Relaxed point defects in ZrNa2O3 (C2/m)

Each is one defect in a periodic cell, named by the atoms that it adds and removes. Nearby atoms may have rearranged, and its site needn't be the most stable one. Unless it was free, the lattice is the bulk crystal's, which may come from another functional.

One O vacancy (Na24O35Zr12, charge +2), loosely relaxed in r2SCAN:
71
Lattice="0 -9.7203 0 -8.4401 -4.8602 0.0221 3.8097 0 -10.8994" pbc="T T T"
Na -1.846 -4.809 -10.857
Zr 1.051 -3.28 -10.852
Na 1.002 -9.726 -10.84
Zr -4.615 -6.569 -10.833
O -0.76 -3.013 -9.778
O -1.127 -9.749 -9.711
O -3.602 -7.971 -9.725
O 2.088 -7.892 -9.713
O -0.772 -6.661 -9.728
O 1.765 -4.864 -9.722
O -3.942 -4.842 -9.742
O 2.045 -1.803 -9.743
Na 0.019 -11.268 -8.127
Na -5.59 -8.19 -8.105
Na 0.037 -8.178 -8.11
Na -2.779 -6.411 -8.118
Na -5.573 -4.85 -8.104
Na 0.057 -4.861 -8.121
Na -2.757 -3.45 -8.072
Na -2.651 -9.56 -8.021
Na 2.639 -6.358 -8.022
O -4.777 -12.776 -6.615
O -1.959 -11.53 -6.645
O -4.455 -9.719 -6.632
O 1.166 -9.718 -6.602
O -1.938 -7.919 -6.583
O 0.861 -6.654 -6.578
O -4.756 -6.649 -6.599
O -1.643 -4.875 -6.607
O 0.866 -3.077 -6.605
Zr -3.72 -11.346 -5.47
Zr 1.911 -1.638 -5.476
Zr -6.538 -12.959 -5.395
Na -6.535 -9.722 -5.395
Na -0.905 -9.726 -5.434
Zr -3.73 -8.081 -5.436
Zr -0.899 -6.488 -5.424
Na -3.726 -4.868 -5.444
Zr -0.908 -3.238 -5.442
O -5.473 -11.53 -4.267
O -2.989 -9.719 -4.303
O -5.494 -7.929 -4.278
O 0.136 -7.936 -4.257
O -2.689 -6.652 -4.284
O -5.797 -4.867 -4.252
O -0.173 -4.854 -4.271
O -2.682 -3.069 -4.309
O 0.133 -1.802 -4.305
Na -1.869 -11.28 -2.753
Na -4.699 -9.67 -2.806
Na -1.904 -8.197 -2.788
Na -1.877 -4.88 -2.757
Na -4.512 -3.37 -2.843
Na 0.887 -0.134 -2.831
Na -7.463 -8.181 -2.745
Na -4.663 -6.402 -2.743
Na 0.951 -6.399 -2.718
O -3.769 -11.499 -1.226
O -0.794 -9.773 -1.228
O -6.337 -9.709 -1.154
O -3.843 -7.944 -1.113
O -1.061 -6.671 -1.147
O -6.669 -6.645 -1.111
O -3.547 -4.861 -1.134
O -1.033 -3.077 -1.135
O -6.797 -12.567 -0.769
Na 0 -4.862 -0.152
Zr -5.367 -11.275 -0.131
Zr -0.192 -8.271 -0.127
Zr -5.624 -8.057 0.004
Zr -2.836 -6.481 0.003

One Na vacancy (Na23O36Zr12, charge -1), loosely relaxed in r2SCAN:
71
Lattice="0 -9.7203 0 -8.4401 -4.8602 0.0221 3.8097 0 -10.8994" pbc="T T T"
Zr 3.795 -8.091 -10.897
Na -1.815 -4.864 -10.883
Zr 1.013 -3.231 -10.857
Na -4.637 -9.71 -10.818
Zr -4.639 -6.511 -10.849
O -3.537 -7.909 -9.774
O 2.034 -7.926 -9.751
O -0.766 -6.671 -9.772
O 1.689 -4.895 -9.786
O 2.005 -1.732 -9.807
O -3.587 -11.517 -9.728
O -1.082 -9.721 -9.733
O -3.893 -4.862 -9.709
O -0.778 -3.072 -9.722
Na 0.095 -11.282 -8.178
Na -2.838 -9.665 -8.201
Na 0.05 -8.177 -8.188
Na -2.817 -6.418 -8.157
Na 2.854 -6.295 -8.178
Na -5.579 -4.931 -8.15
Na 0.107 -4.812 -8.139
Na -2.777 -3.318 -8.144
O -4.769 -12.782 -6.575
O -1.958 -11.529 -6.57
O -4.42 -9.759 -6.551
O 1.163 -9.727 -6.625
O -1.957 -7.93 -6.609
O 0.861 -6.654 -6.607
O -1.644 -4.864 -6.6
O 0.806 -3.05 -6.555
O -4.733 -6.591 -6.527
Na -0.917 -9.727 -5.451
Zr -3.749 -8.096 -5.474
Zr 1.902 -8.097 -5.457
Na 1.909 -4.849 -5.514
Zr 1.907 -1.65 -5.48
Zr -3.714 -11.35 -5.405
Zr -0.919 -6.494 -5.446
Na -3.718 -4.853 -5.407
Zr -0.92 -3.228 -5.412
O -5.509 -11.521 -4.274
O -5.512 -7.947 -4.295
O 0.123 -7.933 -4.302
O -2.676 -6.67 -4.291
O -5.817 -4.859 -4.269
O -0.173 -4.873 -4.272
O 0.124 -1.791 -4.269
O -2.978 -9.722 -4.249
O -2.688 -3.08 -4.241
Na -1.86 -11.262 -2.693
Na -4.687 -9.72 -2.727
Na -1.867 -8.193 -2.734
Na -4.682 -6.401 -2.737
Na 0.95 -6.407 -2.73
Na -1.855 -4.862 -2.709
Na -4.679 -3.332 -2.701
Na 0.948 -3.328 -2.724
Na 0.95 -0.026 -2.727
O -6.368 -9.739 -1.164
O -0.721 -9.721 -1.163
O -3.854 -7.936 -1.186
O -1.023 -6.657 -1.172
O -6.663 -6.648 -1.161
O -3.56 -4.864 -1.182
O -6.669 -12.79 -1.127
O -3.864 -11.529 -1.147
O -1.031 -3.088 -1.136
Zr -5.615 -11.351 0.014
Na -2.82 -9.714 -0.025
Zr -5.628 -8.094 -0.025
Zr -2.805 -6.494 -0.03

One Zr vacancy (Na24O36Zr11, charge -4), loosely relaxed in r2SCAN:
71
Lattice="0 -9.7203 0 -8.4401 -4.8602 0.0221 3.8097 0 -10.8994" pbc="T T T"
Zr -1.948 -11.424 -10.881
Na -1.881 -4.819 -10.88
Zr -1.823 -8.09 -10.832
O -1.001 -9.66 -9.721
O -3.584 -8.014 -9.73
O -0.867 -6.61 -9.734
O 1.748 -4.85 -9.709
O -0.773 -3.078 -9.709
O 2.027 -1.781 -9.722
O -3.414 -11.301 -9.574
O 1.755 -7.884 -9.581
O -3.801 -5.105 -9.55
Na -5.388 -11.336 -8.403
Na 2.79 -9.557 -8.396
Na -2.841 -3.378 -8.364
Na 0.088 -11.241 -8.276
Na -5.51 -8.188 -8.263
Na -0.004 -4.896 -8.285
Na -2.725 -9.69 -8.205
Na 0.019 -8.134 -8.212
Na -2.741 -6.482 -8.198
O -4.769 -12.798 -6.601
O -1.93 -11.518 -6.591
O -4.442 -9.723 -6.592
O 1.169 -9.734 -6.597
O -4.76 -6.701 -6.551
O -1.633 -4.896 -6.599
O 0.872 -3.082 -6.607
O -1.941 -7.955 -6.543
O 0.841 -6.665 -6.548
Zr -3.714 -11.362 -5.481
Zr 1.902 -8.094 -5.452
Na -3.729 -4.88 -5.491
Na 1.906 -4.88 -5.451
Zr -0.907 -3.248 -5.485
Na -0.899 -9.741 -5.388
Zr -3.728 -8.11 -5.394
Zr -6.531 -6.501 -5.429
Zr -0.907 -6.503 -5.401
O -5.467 -11.527 -4.337
O -2.995 -9.754 -4.28
O -5.503 -7.944 -4.271
O 0.138 -7.94 -4.276
O -2.695 -6.66 -4.293
O -5.799 -4.87 -4.284
O -0.186 -4.86 -4.288
O -2.691 -3.095 -4.333
O 0.135 -1.841 -4.331
Na -1.89 -11.34 -2.679
Na -1.906 -4.826 -2.677
Na -4.65 -3.275 -2.668
Na -4.626 -9.755 -2.596
Na -4.719 -6.38 -2.605
Na 0.881 -3.328 -2.616
Na -7.42 -14.418 -2.487
Na -1.787 -8.235 -2.513
Na 0.759 -6.476 -2.479
O -6.387 -12.744 -1.297
O -0.826 -9.964 -1.329
O -1.214 -6.436 -1.308
O -6.378 -9.715 -1.17
O -3.862 -7.936 -1.169
O -6.656 -6.639 -1.161
O -3.63 -4.8 -1.161
O -3.763 -11.469 -1.146
O -1.049 -3.154 -1.147
Na -2.749 -9.678 0
Zr -2.68 -6.561 0.002
Zr -8.438 -6.317 0.019
Na 0 -4.929 -0.001
Zr -2.812 -3.229 -0.047

One Zr vacancy (Na24O36Zr11, charge -3, atomic moments summing to 0.8 μB), loosely relaxed in r2SCAN:
71
Lattice="0 -9.7203 0 -8.4401 -4.8602 0.0221 3.8097 0 -10.8994" pbc="T T T"
Na -1.878 -4.82 -10.879
Zr -1.827 -8.086 -10.845
O -1.018 -9.676 -9.722
O -3.59 -7.997 -9.728
O -0.847 -6.617 -9.735
O 1.741 -4.852 -9.72
O -0.77 -3.076 -9.72
O 2.029 -1.782 -9.735
O -3.422 -11.303 -9.585
O 1.766 -7.888 -9.591
O -3.802 -5.09 -9.558
Na -5.412 -11.319 -8.363
Na 2.8 -9.578 -8.356
Na 0.086 -11.247 -8.258
Na 0.008 -4.896 -8.257
Na -2.822 -3.367 -8.329
Na -2.724 -9.681 -8.176
Na -5.529 -8.183 -8.24
Na 0.009 -8.152 -8.19
Na -2.746 -6.468 -8.176
O -4.771 -12.798 -6.605
O -1.935 -11.524 -6.599
O -4.445 -9.725 -6.598
O 1.172 -9.736 -6.601
O -4.761 -6.698 -6.557
O 0.841 -6.67 -6.559
O -1.634 -4.896 -6.601
O 0.871 -3.084 -6.613
O -1.943 -7.952 -6.546
Zr -3.719 -11.361 -5.477
Zr 1.9 -8.094 -5.452
Na -3.73 -4.881 -5.486
Na 1.905 -4.882 -5.451
Zr -0.902 -3.249 -5.483
Na -0.9 -9.742 -5.393
Zr -3.732 -8.111 -5.398
Zr -6.533 -6.507 -5.429
Zr -0.903 -6.503 -5.402
O -5.469 -11.532 -4.325
O -2.994 -9.753 -4.277
O -5.503 -7.946 -4.265
O 0.139 -7.94 -4.27
O -2.692 -6.666 -4.286
O -5.802 -4.872 -4.28
O -0.184 -4.862 -4.283
O -2.688 -3.093 -4.331
O 0.134 -1.838 -4.325
Na -1.882 -11.328 -2.703
Na -1.905 -4.82 -2.703
Na -4.64 -3.292 -2.69
Na -4.64 -9.755 -2.625
Na -1.808 -8.228 -2.55
Na -4.718 -6.385 -2.625
Na 0.899 -3.324 -2.639
Na -7.428 -14.436 -2.523
Na 0.784 -6.46 -2.517
O -6.392 -12.748 -1.29
O -0.826 -9.95 -1.321
O -1.206 -6.444 -1.296
O -6.372 -9.717 -1.159
O -3.866 -7.933 -1.158
O -3.613 -4.816 -1.159
O -3.78 -11.474 -1.147
O -6.656 -6.641 -1.15
O -1.042 -3.134 -1.146
Zr -5.713 -11.408 0.01
Na -2.751 -9.679 -0.003
Zr -2.72 -6.544 0.004
Zr -8.436 -6.345 0.021
Na 0 -4.921 -0.001
Zr -2.809 -3.228 -0.034

One interstitial O atom (Na24O37Zr12, charge -2), loosely relaxed in r2SCAN:
73
Lattice="0 -9.7203 0 -8.4401 -4.8602 0.0221 3.8097 0 -10.8994" pbc="T T T"
Zr -1.814 -8.102 -10.524
O -0.846 -9.983 -9.91
O -3.917 -7.999 -9.881
O -0.651 -6.351 -9.908
O 2.069 -7.906 -9.759
O 1.786 -4.835 -9.77
O -0.767 -3.134 -9.775
O 1.988 -1.773 -9.781
O -3.565 -11.561 -9.746
O -3.923 -4.862 -9.723
O -1.792 -8.121 -8.654
Na 0.088 -11.272 -8.259
Na -5.536 -11.231 -8.219
Na 2.822 -9.72 -8.241
Na -5.538 -8.182 -8.223
Na 0.265 -8.133 -8.207
Na 0.006 -4.892 -8.246
Na -2.726 -3.359 -8.218
Na -2.762 -9.928 -8.149
Na -2.896 -6.404 -8.064
O -4.778 -12.769 -6.581
O -1.97 -11.523 -6.584
O 1.188 -9.71 -6.609
O -1.656 -4.867 -6.569
O 0.851 -3.048 -6.589
O -4.463 -9.712 -6.545
O -4.763 -6.664 -6.541
O 0.851 -6.633 -6.55
O -1.963 -7.95 -6.223
Zr -3.743 -11.345 -5.412
Na -0.907 -9.722 -5.441
Zr 1.894 -8.074 -5.435
Zr -0.931 -6.48 -5.363
Na -3.74 -4.848 -5.397
Na 1.893 -4.843 -5.439
Zr -0.916 -3.222 -5.433
Zr 1.898 -1.622 -5.435
Zr -3.738 -8.078 -5.323
O -5.505 -11.516 -4.27
O -5.814 -4.851 -4.262
O -2.691 -3.065 -4.293
O 0.117 -1.77 -4.302
O -3.037 -9.74 -4.2
O -5.555 -7.906 -4.214
O 0.158 -7.908 -4.248
O -2.738 -6.569 -4.17
O -0.16 -4.814 -4.246
Na -7.488 -14.561 -2.69
Na -7.481 -11.242 -2.663
Na -1.921 -11.243 -2.716
Na -1.869 -8.178 -2.684
Na -1.842 -4.819 -2.719
Na -4.677 -3.371 -2.723
Na -4.674 -9.657 -2.578
Na -7.449 -8.167 -2.621
Na -4.747 -6.429 -2.587
O -3.856 -11.584 -1.253
O -1.085 -3.032 -1.251
O -6.683 -12.854 -1.201
O -0.773 -9.68 -1.233
O -0.965 -6.649 -1.217
O -3.504 -4.845 -1.247
O -6.4 -9.75 -1.109
O -3.815 -7.957 -1.103
O -6.662 -6.615 -1.088
Zr -5.599 -11.356 -0.063
Na -2.774 -9.735 -0.084
Zr -2.811 -6.485 -0.074
Na -0.013 -4.889 -0.085
Zr 0.002 -1.645 -0.07
Zr 0.007 -8.101 -0.045
Na -5.639 -4.841 -0.049
Zr -2.81 -3.239 -0.02

One interstitial O atom (Na24O37Zr12, charge -1, atomic moments summing to 0.9 μB), loosely relaxed in r2SCAN:
73
Lattice="0 -9.7203 0 -8.4401 -4.8602 0.0221 3.8097 0 -10.8994" pbc="T T T"
Zr -1.785 -8.172 -10.645
O -0.808 -9.963 -10.009
O -3.555 -11.562 -9.775
O -3.746 -7.94 -9.768
O 2.066 -7.9 -9.754
O -0.732 -6.484 -9.799
O -0.78 -3.113 -9.781
O 2.023 -1.784 -9.773
O -3.907 -4.86 -9.735
O 1.761 -4.841 -9.742
O -1.551 -8.643 -8.639
Na 0.028 -11.182 -8.24
Na -2.987 -10.059 -8.153
Na -5.557 -8.146 -8.176
Na 0.4 -8.056 -8.176
Na -2.684 -6.555 -8.16
Na 2.825 -6.367 -8.179
Na -5.548 -4.913 -8.152
Na 0.019 -4.822 -8.206
Na -2.744 -3.386 -8.203
O -4.8 -12.738 -6.562
O -2.01 -11.515 -6.59
O 1.194 -9.675 -6.604
O -4.793 -6.636 -6.551
O -1.65 -4.832 -6.585
O 0.827 -3.012 -6.596
O -4.506 -9.694 -6.534
O 0.854 -6.591 -6.535
O -2.027 -7.81 -6.38
Na -0.944 -9.662 -5.567
Zr -3.754 -11.322 -5.383
Zr 1.88 -8.055 -5.407
Zr -3.76 -8.045 -5.352
Zr -0.939 -6.438 -5.369
Na -3.743 -4.834 -5.432
Na 1.874 -4.816 -5.424
Zr -0.938 -3.189 -5.435
Zr 1.876 -1.594 -5.435
O 0.108 -7.901 -4.263
O -2.709 -3.047 -4.274
O 0.095 -1.738 -4.299
O -5.517 -11.492 -4.238
O -3.013 -9.694 -4.229
O -5.559 -7.883 -4.226
O -2.732 -6.58 -4.18
O -5.819 -4.83 -4.247
O -0.188 -4.791 -4.241
Na -1.872 -11.245 -2.724
Na 0.932 -9.695 -2.731
Na -7.467 -8.159 -2.654
Na -1.856 -8.173 -2.712
Na 0.919 -6.367 -2.702
Na -1.87 -4.827 -2.707
Na -4.649 -3.38 -2.748
Na -4.683 -9.667 -2.635
Na -4.737 -6.418 -2.618
O -3.843 -11.595 -1.25
O -6.691 -12.846 -1.214
O -0.744 -9.703 -1.207
O -1.016 -6.647 -1.18
O -3.53 -4.86 -1.193
O -1.047 -3.055 -1.195
O -6.395 -9.735 -1.111
O -3.854 -7.938 -1.084
O -6.641 -6.67 -1.082
Zr -5.611 -11.419 -0.111
Na -2.731 -9.732 -0.105
Zr -0.012 -8.101 -0.025
Zr -8.406 -6.508 -0.025
Zr -2.827 -6.469 -0.038
Na -5.634 -4.877 -0.03
Na -0.003 -4.866 -0.04
Zr -2.799 -3.223 -0.001

One interstitial Zr atom (Na24O36Zr13, charge +4), loosely relaxed in r2SCAN:
73
Lattice="0 -9.7203 0 -8.4401 -4.8602 0.0221 3.8097 0 -10.8994" pbc="T T T"
Na -4.613 -9.723 -10.826
Na 1.026 -9.723 -10.842
O -3.563 -11.523 -9.719
O -1.076 -9.722 -9.716
O -3.566 -7.926 -9.718
O 2.087 -7.908 -9.739
O -0.797 -6.596 -9.675
O 1.669 -4.862 -9.688
O -0.795 -3.13 -9.674
O 2.085 -1.817 -9.739
O -3.632 -4.863 -9.624
Zr -1.655 -4.862 -9.216
Na -5.572 -11.293 -8.112
Na 0.048 -11.241 -8.122
Na -2.753 -9.724 -8.115
Na 2.824 -9.727 -8.138
Na -5.569 -8.152 -8.114
Na 0.047 -8.204 -8.122
Na -3.151 -12.74 -7.928
Na -3.146 -6.709 -7.93
Na 0.695 -4.86 -7.681
O -1.632 -4.865 -7.246
O -1.985 -11.479 -6.568
O -4.498 -9.723 -6.561
O -1.986 -7.966 -6.565
O -4.8 -12.795 -6.503
O 1.193 -9.724 -6.533
O 0.88 -6.712 -6.535
O -4.797 -6.648 -6.505
O 0.878 -3.011 -6.531
Na -0.937 -9.722 -5.491
Zr -6.518 -12.971 -5.361
Zr -3.758 -11.313 -5.366
Zr -3.762 -8.132 -5.367
Zr -0.901 -6.61 -5.425
Zr -6.513 -6.473 -5.361
Na -3.754 -4.863 -5.365
Zr -0.905 -3.113 -5.424
Na -6.542 -9.721 -5.26
O -0.3 -4.861 -4.465
O 0.053 -7.932 -4.262
O -2.689 -6.65 -4.296
O -2.691 -3.076 -4.295
O 0.056 -1.793 -4.264
O -5.511 -11.497 -4.216
O -2.996 -9.721 -4.212
O -5.511 -7.949 -4.213
O -5.84 -4.861 -4.101
Na 0.616 -9.721 -2.932
Na -4.477 -6.543 -2.799
Na -1.858 -4.864 -2.779
Na -4.48 -3.184 -2.799
Na -7.481 -11.258 -2.713
Na -1.888 -11.265 -2.705
Na -4.683 -9.722 -2.685
Na -7.479 -8.186 -2.713
Na -1.884 -8.179 -2.707
Na -5.721 -4.865 -1.51
O -6.682 -12.707 -1.134
O -3.84 -11.539 -1.067
O -6.367 -9.724 -1.134
O -0.664 -9.723 -1.066
O -3.841 -7.906 -1.062
O -6.682 -6.74 -1.133
O -1.011 -6.636 -1.141
O -3.522 -4.864 -1.139
O -1.014 -3.089 -1.138
Zr -8.428 -12.899 -0.004
Zr -5.633 -11.297 -0.003
Zr -5.637 -8.149 -0.003
Zr -8.428 -6.548 -0.005
Zr -2.738 -6.496 -0.011
Zr -2.744 -3.23 -0.012

One interstitial Zr atom (Na24O36Zr13, charge +3, atomic moments summing to 0.7 μB), loosely relaxed in r2SCAN:
73
Lattice="0 -9.7203 0 -8.4401 -4.8602 0.0221 3.8097 0 -10.8994" pbc="T T T"
Na 0.987 -9.722 -10.86
Zr 1 -6.479 -10.877
Na 3.777 -4.863 -10.865
Zr 0.993 -3.245 -10.878
O -3.618 -11.507 -9.722
O -1.105 -9.721 -9.72
O -3.622 -7.946 -9.718
O 2.049 -7.923 -9.727
O -3.628 -4.864 -9.706
O 1.698 -4.859 -9.671
O 2.05 -1.801 -9.728
O -0.839 -6.71 -9.621
O -0.838 -3.014 -9.616
Zr -1.578 -4.862 -9.192
Na -5.548 -11.297 -8.139
Na 0.067 -11.215 -8.129
Na -2.756 -9.723 -8.118
Na 2.828 -9.724 -8.147
Na 0.064 -8.231 -8.127
Na -5.55 -8.147 -8.136
Na -3.118 -12.757 -7.963
Na -3.119 -6.69 -7.966
Na 0.762 -4.861 -7.665
O -1.488 -4.862 -7.063
O -1.97 -11.48 -6.579
O -4.487 -9.724 -6.561
O -1.972 -7.963 -6.575
O -4.776 -12.794 -6.515
O 1.208 -9.724 -6.534
O 0.915 -6.715 -6.549
O -4.773 -6.647 -6.516
O 0.913 -3.009 -6.545
Na -0.923 -9.723 -5.483
Zr -0.885 -6.565 -5.47
Zr -0.893 -3.16 -5.47
Zr -6.513 -12.966 -5.362
Zr -3.732 -11.321 -5.375
Zr -3.739 -8.124 -5.376
Zr -6.506 -6.479 -5.361
Na -3.736 -4.862 -5.388
Na -6.511 -9.723 -5.238
O -0.251 -4.861 -4.418
O 0.072 -7.922 -4.287
O -2.668 -6.638 -4.315
O -2.671 -3.088 -4.312
O 0.076 -1.805 -4.291
O -5.485 -11.505 -4.22
O -2.985 -9.72 -4.216
O -5.486 -7.942 -4.216
O -5.827 -4.86 -4.109
Na 0.636 -9.724 -2.921
Na -4.467 -6.507 -2.803
Na -1.832 -4.863 -2.765
Na -4.469 -3.218 -2.802
Na -1.882 -11.281 -2.71
Na -4.679 -9.725 -2.668
Na -1.882 -8.164 -2.708
Na 0.937 -6.393 -2.738
Na 0.936 -3.333 -2.738
Na -5.723 -4.863 -1.373
O -3.497 -4.864 -1.208
O -6.727 -12.701 -1.144
O -3.88 -11.548 -1.077
O -6.395 -9.725 -1.141
O -0.723 -9.726 -1.095
O -3.881 -7.897 -1.073
O -6.725 -6.745 -1.148
O -1.065 -6.643 -1.128
O -1.069 -3.08 -1.123
Zr -5.671 -11.306 0.006
Zr -5.678 -8.139 0.006
Zr -0.027 -8.047 -0.025
Zr -0.018 -1.68 -0.023

O in place of one Na atom (Na23O37Zr12, charge +1), loosely relaxed in r2SCAN:
72
Lattice="0 -9.7203 0 -8.4401 -4.8602 0.0221 3.8097 0 -10.8994" pbc="T T T"
Zr -1.765 -11.363 -10.875
Zr 1.053 -6.541 -10.89
Na -1.755 -4.874 -10.873
Zr 0.998 -3.354 -10.879
Na -4.593 -9.704 -10.8
O -3.426 -7.92 -9.816
O 2.079 -7.946 -9.75
O -0.717 -6.694 -9.782
O 1.731 -4.924 -9.768
O -3.538 -11.523 -9.735
O -1.019 -9.734 -9.738
O -3.823 -4.86 -9.715
O -0.713 -3.076 -9.706
O 2.268 -1.842 -9.31
Na -2.864 -9.649 -8.227
Na 2.856 -9.536 -8.176
Na 0.015 -8.188 -8.164
Na -2.712 -6.412 -8.22
Na 2.858 -6.279 -8.175
Na -2.739 -3.331 -8.163
O 2.838 -2.674 -8.191
Na -0.002 -11.275 -8.113
Na 0.139 -4.791 -8.102
O -5.034 -6.707 -7.059
O -4.809 -12.812 -6.573
O -4.453 -9.791 -6.557
O 1.092 -9.717 -6.613
O -2.016 -7.934 -6.621
O 0.816 -6.659 -6.596
O -1.707 -4.88 -6.586
O -2.005 -11.555 -6.547
O 0.698 -3.062 -6.508
Na -0.971 -9.736 -5.456
Na 1.869 -4.843 -5.524
Zr -3.775 -11.41 -5.438
Zr -3.724 -8.22 -5.447
Zr 1.843 -8.088 -5.44
Zr -0.953 -6.506 -5.448
Na -3.767 -4.861 -5.396
Zr -1.004 -3.278 -5.394
Zr 1.72 -1.63 -5.445
O -5.502 -7.859 -4.432
O -5.544 -11.53 -4.267
O -3.009 -9.703 -4.273
O 0.074 -7.948 -4.288
O -2.763 -6.671 -4.343
O -5.83 -4.892 -4.317
O -0.224 -4.895 -4.257
O -2.753 -3.085 -4.214
O 0.075 -1.787 -4.24
Na -4.674 -6.42 -2.775
Na -7.486 -14.572 -2.701
Na -7.487 -11.272 -2.702
Na -1.86 -11.278 -2.658
Na -4.648 -9.79 -2.705
Na -1.86 -8.184 -2.724
Na -1.879 -4.917 -2.715
Na 0.943 -3.367 -2.72
Na -4.673 -3.323 -2.698
O -6.311 -9.756 -1.17
O -3.786 -7.942 -1.208
O -0.987 -6.667 -1.162
O -6.606 -6.646 -1.196
O -3.527 -4.845 -1.156
O -6.613 -12.803 -1.131
O -3.767 -11.524 -1.085
O -0.706 -9.756 -1.112
O -1.029 -3.007 -1.004
Zr -8.388 -12.95 0.015
Na -2.764 -9.722 -0.011
Zr -5.537 -8.139 -0.032
Zr -8.25 -6.493 0.011

O in place of one Na atom (Na23O37Zr12, charge +3), loosely relaxed in r2SCAN:
72
Lattice="0 -9.7203 0 -8.4401 -4.8602 0.0221 3.8097 0 -10.8994" pbc="T T T"
Na 1.004 -9.717 -10.872
Zr 3.805 -8.345 -10.895
Zr 3.806 -1.786 -10.898
Zr 0.863 -6.45 -10.751
Zr 1.019 -3.258 -10.846
O -3.937 -11.141 -9.946
O -1.131 -9.749 -9.751
O 2.095 -7.876 -9.822
O -0.846 -3.023 -9.777
O -3.538 -7.893 -9.717
O -0.801 -6.653 -9.696
O -3.865 -4.843 -9.684
O 2.048 -1.812 -9.74
O 1.603 -4.837 -9.618
Na 0.001 -11.266 -8.161
Na -2.796 -9.613 -8.181
Na 2.853 -3.353 -8.176
Na -0.047 -8.217 -8.092
Na -2.757 -6.397 -8.143
Na 2.738 -6.359 -8.12
Na -5.576 -4.934 -8.113
Na 0.015 -4.82 -8.071
Na -2.736 -3.397 -8.087
O -4.772 -12.781 -6.619
O -1.956 -11.531 -6.619
O -4.46 -9.717 -6.613
O 1.164 -9.723 -6.609
O -1.947 -7.913 -6.586
O -4.764 -6.653 -6.585
O 0.847 -6.663 -6.581
O -1.658 -4.863 -6.57
O 0.85 -3.062 -6.59
Zr -3.718 -11.348 -5.47
Na -0.912 -9.727 -5.451
Zr -3.724 -8.085 -5.457
Na 1.904 -4.857 -5.451
Zr 1.901 -8.101 -5.449
Zr -0.91 -6.487 -5.406
Na -3.72 -4.867 -5.422
Zr -0.913 -3.219 -5.42
Zr 1.904 -1.637 -5.447
O -5.479 -11.526 -4.291
O -2.974 -9.724 -4.307
O -5.486 -7.927 -4.29
O 0.138 -7.922 -4.26
O -2.673 -6.675 -4.253
O -5.798 -4.862 -4.268
O -0.173 -4.854 -4.263
O -2.686 -3.054 -4.293
O 0.133 -1.794 -4.285
Na -7.369 -11.219 -2.758
Na -4.642 -9.677 -2.802
Na -1.896 -8.257 -2.783
Na -4.587 -3.353 -2.78
Na 0.94 -0.065 -2.762
Na -1.875 -11.255 -2.732
Na -4.643 -6.401 -2.717
Na -1.842 -4.748 -2.699
Na 0.94 -3.349 -2.725
O -6.24 -9.69 -1.264
O -3.833 -11.514 -1.179
O -0.766 -9.705 -1.185
O -1.09 -3.035 -1.161
O -3.79 -7.882 -1.103
O -6.684 -6.67 -1.134
O -3.506 -4.887 -1.127
O -6.733 -12.733 -1.048
O -0.691 -6.277 -0.922
Zr -5.495 -11.311 -0.121
O -8.426 -10.336 0.015
Zr -5.649 -8.115 -0.03
Na -5.637 -4.857 -0.005

O in place of one Na atom (Na23O37Zr12, charge -1), loosely relaxed in r2SCAN:
72
Lattice="0 -9.7203 0 -8.4401 -4.8602 0.0221 3.8097 0 -10.8994" pbc="T T T"
Zr -4.634 -12.969 -10.861
Na 1.028 -9.722 -10.853
Zr -4.626 -6.476 -10.861
O 2.032 -7.866 -9.82
O -0.757 -6.655 -9.778
O -3.827 -4.86 -9.794
O 1.735 -4.86 -9.784
O -0.76 -3.072 -9.774
O 2.037 -1.859 -9.823
O -3.578 -11.52 -9.733
O -1.06 -9.72 -9.741
O -3.581 -7.926 -9.729
Na 0.142 -11.253 -8.253
Na 0.143 -8.193 -8.251
Na -5.539 -11.295 -8.186
Na -5.537 -8.151 -8.188
Na 0.04 -4.863 -8.225
Na -2.685 -9.724 -8.11
Na -2.849 -6.374 -8.131
Na -2.851 -3.349 -8.128
O 2.028 -9.712 -7.074
O 0.908 -6.671 -6.656
O 0.906 -3.052 -6.656
O -4.651 -12.684 -6.563
O -1.92 -11.5 -6.572
O -4.402 -9.723 -6.57
O -1.925 -7.94 -6.569
O -4.655 -6.761 -6.567
O -1.608 -4.862 -6.624
O 0.655 -9.728 -6.511
Zr -6.471 -12.954 -5.523
Na -6.499 -9.72 -5.461
Zr -6.464 -6.491 -5.527
Zr -0.867 -6.507 -5.459
Na -3.706 -4.862 -5.527
Zr -0.869 -3.214 -5.459
Zr -3.674 -11.345 -5.405
Zr -3.682 -8.095 -5.407
Na -0.982 -9.721 -5.236
O -5.502 -11.541 -4.305
O -5.506 -7.902 -4.298
O 0.172 -7.897 -4.307
O -2.635 -6.64 -4.282
O -5.809 -4.861 -4.331
O -0.123 -4.86 -4.319
O -2.636 -3.084 -4.279
O 0.177 -1.825 -4.31
O -2.977 -9.719 -4.185
Na -1.828 -4.861 -2.765
Na -7.467 -11.266 -2.727
Na -1.849 -11.268 -2.7
Na -4.664 -9.721 -2.682
Na -7.465 -8.175 -2.728
Na -1.849 -8.173 -2.699
Na -4.685 -6.394 -2.738
Na -7.472 -4.863 -2.738
Na -4.686 -3.329 -2.739
O -3.853 -11.508 -1.18
O -6.354 -9.724 -1.155
O -0.736 -9.724 -1.178
O -3.856 -7.934 -1.175
O -6.657 -6.666 -1.153
O -1.015 -6.642 -1.197
O -3.554 -4.863 -1.234
O -1.019 -3.079 -1.194
O -6.661 -12.776 -1.149
Zr -2.792 -6.482 -0.059
Zr -2.799 -3.241 -0.058
Zr -5.618 -11.36 0.005
Na -8.423 -9.722 -0.003
Zr -5.627 -8.084 0.006
Na -5.613 -4.862 -0.017
